Relaxed structures: I4/mcm Zr2Ni(101) on Fm-3m TiC(100)

4 cells of Zr2Ni(101) on 12 of TiC(100), with [10-1] along [010]; the film is strained by +4.1% and +0.6% in the plane and −2.5% along its normal. The learned potential PET-MAD placed the film on the substrate, for up to three pairs of terminations. DFT then relaxed up to 6 Å on each side of the interface, with the rest of the substrate held and the rest of the film rigid, and the same atoms of each slab alone.

The interface (72 C, 24 Ni, 72 Ti and 48 Zr atoms), relaxed in r2SCAN+rVV10:
216
Lattice="-6.1178 6.1178 0 -9.1767 -9.1767 0 0 0 38.4" pbc="T T F"
C -9.178 -6.118 7.617
C -6.119 -6.118 7.617
C -12.236 -3.059 7.617
C -9.178 -3.059 7.617
C -6.119 -3.059 7.617
C -3.06 -3.059 7.617
C -9.178 0 7.617
C -6.119 0 7.617
C -3.06 0 7.617
C -0.001 0 7.617
C -6.119 3.059 7.617
C -3.06 3.059 7.617
Ti -7.649 -7.647 7.718
Ti -10.708 -4.588 7.718
Ti -7.649 -4.588 7.718
Ti -4.59 -4.588 7.718
Ti -10.708 -1.529 7.718
Ti -7.649 -1.529 7.718
Ti -4.59 -1.529 7.718
Ti -1.531 -1.529 7.718
Ti -7.649 1.53 7.718
Ti -4.59 1.53 7.718
Ti -1.531 1.53 7.718
Ti -4.59 4.589 7.718
C -7.649 -7.648 9.79
Ti -9.178 -6.116 9.807
Ti -6.119 -6.116 9.807
C -10.708 -4.589 9.79
C -7.649 -4.589 9.79
C -4.59 -4.589 9.79
Ti -12.237 -3.057 9.807
Ti -9.178 -3.057 9.807
Ti -6.119 -3.057 9.807
Ti -3.06 -3.057 9.807
C -10.708 -1.53 9.79
C -7.649 -1.53 9.79
C -4.59 -1.53 9.79
C -1.531 -1.53 9.79
Ti -9.178 0.002 9.807
Ti -6.119 0.002 9.807
Ti -3.06 0.002 9.807
Ti -0.001 0.002 9.807
C -7.649 1.529 9.79
C -4.59 1.529 9.79
C -1.531 1.529 9.79
Ti -6.119 3.061 9.807
Ti -3.06 3.061 9.807
C -4.59 4.588 9.79
C -9.177 -6.119 11.943
C -6.118 -6.119 11.943
C -12.236 -3.06 11.943
C -9.177 -3.06 11.943
C -6.118 -3.06 11.943
C -3.059 -3.06 11.943
C -9.177 -0.001 11.943
C -6.118 -0.001 11.943
C -3.059 -0.001 11.943
C 0 -0.001 11.943
C -6.118 3.058 11.943
C -3.059 3.058 11.943
Ti -7.648 -7.645 11.951
Ti -10.707 -4.586 11.951
Ti -7.648 -4.586 11.951
Ti -4.589 -4.586 11.951
Ti -10.707 -1.527 11.951
Ti -7.648 -1.527 11.951
Ti -4.589 -1.527 11.951
Ti -1.53 -1.527 11.951
Ti -7.648 1.532 11.951
Ti -4.589 1.532 11.951
Ti -1.53 1.532 11.951
Ti -4.589 4.591 11.951
C -10.705 -7.644 14.133
C -7.647 -7.645 14.138
Ti -9.171 -6.113 14.095
C -13.763 -4.582 14.108
C -10.707 -4.587 14.133
C -7.65 -4.593 14.114
Ti -12.238 -3.056 14.105
Ti -9.179 -3.059 14.087
Ti -6.117 -3.061 14.087
C -10.711 -1.527 14.13
C -7.652 -1.527 14.111
C -4.588 -1.524 14.118
C -1.53 -1.523 14.11
Ti -12.234 0 14.097
Ti -9.18 0.003 14.102
Ti -6.121 0.009 14.092
Ti -3.062 0.001 14.092
C -10.707 1.526 14.107
C -7.651 1.528 14.114
C -4.587 1.532 14.109
Ti -9.174 3.055 14.093
Ti -6.119 3.06 14.095
Ti -3.065 3.065 14.093
Ti -6.112 6.113 14.091
Ti -13.755 -4.58 16.231
Ti -10.711 -4.597 16.235
Ti -7.642 -4.596 16.227
C -9.179 -3.056 16.237
C -6.114 -3.046 16.241
Ti -10.71 -1.529 16.238
Ti -7.648 -1.503 16.215
Ti -4.587 -1.519 16.196
Ti -1.553 -1.515 16.227
Ti -10.688 1.524 16.233
Ti -7.662 1.519 16.237
Ti -4.571 1.512 16.235
Ti -1.533 1.531 16.182
C -6.126 3.057 16.241
C -9.19 -9.158 16.287
Ti -7.654 -7.642 16.252
C -12.216 -6.128 16.291
C -9.188 -6.127 16.347
C -6.12 -6.12 16.297
C -3.059 -3.05 16.259
C -12.225 -3.046 16.335
C -9.184 -0.011 16.323
C -6.119 -0.001 16.27
C -3.056 0.003 16.325
Ti -9.101 -3.068 18.205
Ti -6.111 -3.022 18.249
Ti -6.149 3.049 18.237
Ti -6.116 -6.06 18.329
Ti -6.136 0.007 18.312
Ti -9.16 3.07 18.29
Ti -3.092 3.065 18.335
C -4.589 4.59 18.335
Ti -6.133 6.05 18.308
Ti -9.144 -6.045 18.447
C -7.628 -4.561 18.445
C -4.584 -4.562 18.427
Ti -12.235 -3.056 18.423
C -4.607 1.527 18.439
C -7.634 -1.528 18.538
Ti -3.113 -0.058 18.482
Ti -9.19 -0.022 18.464
C -7.649 1.535 18.499
C -7.653 4.578 18.511
C -4.615 -1.544 18.634
C -10.693 -4.554 18.718
C -13.737 -1.51 18.711
C -10.731 -1.534 18.739
C -10.627 -7.555 19.167
Ni -4.75 4.419 20.168
Ni -7.382 -4.269 20.364
Ni -7.777 1.581 20.405
Zr -4.473 -3.991 20.541
Zr -9.752 -2.711 20.575
Zr -4.872 1.79 20.597
Zr -8.726 -8.077 20.677
Zr -6.848 -1.419 20.819
Ni -2.362 0.944 20.77
Zr -7.408 4.223 20.793
Zr -11.165 -5.608 20.895
Zr -12.023 -0.75 21.022
Zr -4.004 -0.951 22.192
Zr -9.257 -0.1 22.33
Zr -8.559 -5.399 22.442
Ni -8.986 2.713 22.531
Zr -4.738 4.539 22.59
Ni -8.246 -2.688 22.667
Ni -3.639 1.902 22.792
Ni -13.631 -1.787 22.908
Zr -5.733 -3.795 23.013
Zr -6.502 1.493 23.039
Zr -11.031 -3.018 23.103
Zr -1.158 0.776 23.116
Zr -11.303 -5.721 24.337
Zr -6.727 -1.175 24.276
Zr -7.541 4.141 24.299
Zr -12.014 -0.341 24.358
Ni -4.122 -2.24 24.577
Ni -8.747 -6.799 24.741
Ni -9.458 -1.458 24.659
Ni -4.918 3.037 24.7
Zr -3.86 0.443 25.003
Zr -9.169 1.301 24.99
Zr -8.377 -4.088 25.071
Zr -13.748 -3.322 25.104
Zr -5.681 -3.842 26.298
Zr -11.034 -3.078 26.298
Zr -1.093 0.746 26.298
Zr -6.446 1.511 26.298
Ni -9.948 -5.676 26.643
Ni -5.36 -1.087 26.643
Ni -10.713 -0.323 26.643
Ni -6.125 4.266 26.643
Zr -7.369 -6.762 27.003
Zr -2.781 -2.173 27.003
Zr -8.134 -1.409 27.003
Zr -3.546 3.18 27.003
Zr -8.376 -4.132 28.315
Zr -13.729 -3.367 28.315
Zr -3.788 0.456 28.315
Zr -9.141 1.221 28.315
Ni -5.742 -5.276 28.652
Ni -11.095 -4.511 28.652
Ni -1.154 -0.687 28.652
Ni -6.507 0.078 28.652
Zr -10.036 -7.062 29.003
Zr -5.447 -2.474 29.003
Zr -10.801 -1.709 29.003
Zr -6.212 2.879 29.003
Zr -7.355 -6.736 30.219
Zr -2.767 -2.147 30.219
Zr -8.12 -1.383 30.219
Zr -3.532 3.206 30.219
Ni -7.072 -4.036 30.516
Ni -12.425 -3.271 30.516
Ni -2.483 0.552 30.516
Ni -7.836 1.317 30.516
Zr -9.923 -4.294 30.819
Zr -5.335 0.295 30.819
Zr -10.688 1.059 30.819
Zr -6.099 5.648 30.819

The strained slab of I4/mcm Zr2Ni(101) alone (24 Ni and 48 Zr atoms), relaxed in r2SCAN+rVV10:
72
Lattice="-6.1178 6.1178 0 -9.1767 -9.1767 0 0 0 24" pbc="T T F"
Zr -8.708 -8.32 6.799
Zr -4.12 -3.731 6.799
Zr -9.474 -2.966 6.799
Zr -4.884 1.622 6.799
Ni -6.998 -3.908 7.156
Ni -12.35 -3.144 7.156
Ni -2.409 0.68 7.156
Ni -7.763 1.445 7.156
Zr -11.308 -5.831 7.456
Zr -6.72 -1.243 7.457
Zr -12.073 -0.478 7.457
Zr -7.484 4.11 7.457
Zr -8.612 -5.476 8.681
Zr -4.023 -0.888 8.681
Zr -9.377 -0.123 8.681
Zr -4.788 4.465 8.681
Ni -8.332 -2.663 9
Ni -13.685 -1.898 9.001
Ni -3.744 1.925 9.001
Ni -9.097 2.691 9.001
Zr -5.7 -3.763 9.348
Zr -11.053 -2.998 9.348
Zr -1.111 0.826 9.348
Zr -6.465 1.591 9.348
Zr -11.324 -5.725 10.671
Zr -6.736 -1.136 10.671
Zr -12.089 -0.371 10.671
Zr -7.5 4.217 10.671
Ni -8.713 -6.815 11.024
Ni -4.125 -2.226 11.024
Ni -9.478 -1.461 11.024
Ni -4.889 3.127 11.024
Zr -8.398 -4.062 11.377
Zr -13.751 -3.297 11.377
Zr -3.809 0.526 11.377
Zr -9.162 1.291 11.377
Zr -5.653 -3.807 12.641
Zr -11.006 -3.043 12.641
Zr -1.065 0.781 12.641
Zr -6.418 1.546 12.641
Ni -9.92 -5.641 12.986
Ni -5.332 -1.053 12.986
Ni -10.685 -0.288 12.986
Ni -6.096 4.3 12.986
Zr -7.341 -6.727 13.346
Zr -2.753 -2.138 13.346
Zr -8.106 -1.374 13.346
Zr -3.517 3.215 13.346
Zr -8.348 -4.097 14.659
Zr -13.701 -3.332 14.659
Zr -3.759 0.491 14.659
Zr -9.113 1.256 14.659
Ni -5.714 -5.241 14.995
Ni -11.067 -4.476 14.995
Ni -1.125 -0.652 14.995
Ni -6.479 0.112 14.995
Zr -10.008 -7.028 15.346
Zr -5.419 -2.439 15.346
Zr -10.772 -1.674 15.346
Zr -6.184 2.914 15.346
Zr -7.327 -6.701 16.562
Zr -2.739 -2.112 16.562
Zr -8.092 -1.348 16.562
Zr -3.504 3.241 16.562
Ni -7.043 -4.001 16.86
Ni -12.397 -3.237 16.86
Ni -2.455 0.587 16.86
Ni -7.808 1.352 16.86
Zr -9.895 -4.259 17.163
Zr -5.306 0.329 17.163
Zr -10.659 1.094 17.163
Zr -6.071 5.682 17.163
